Relaxed structures from a DFT study of gaseous TiH2F2; name: difluorodihydridotitanium

They can include metastable forms and fragments. An ion may have rearranged or come apart. Learned potentials proposed many of the starting structures.

The neutral form of TiH2F2 (2 F, 2 H and 1 Ti atoms, singlet), relaxed in ωB97X-D3(BJ):
5
pbc="F F F"
Ti -0.029 -0.011 0.009
H 1.211 -0.906 -0.682
H 0.529 1.566 0.143
F -0.32 -0.627 1.613
F -1.389 -0.023 -1.082

The cation of TiH2F2 (2 F, 2 H and 1 Ti atoms, charge +1, doublet), relaxed in ωB97X-D3(BJ):
5
pbc="F F F"
Ti -0.626 0.131 0.315
H 0.749 -1.213 -0.509
H 1.115 -0.546 -0.605
F 0.052 0.63 1.821
F -1.29 0.998 -1.022

The anion of TiH2F2 (2 F, 2 H and 1 Ti atoms, charge -1, doublet), relaxed in ωB97X-D3(BJ):
5
pbc="F F F"
Ti -0.08 -0.034 0.024
H 1.287 -0.924 -0.712
H 0.476 1.659 0.188
F -0.261 -0.683 1.738
F -1.422 -0.018 -1.238
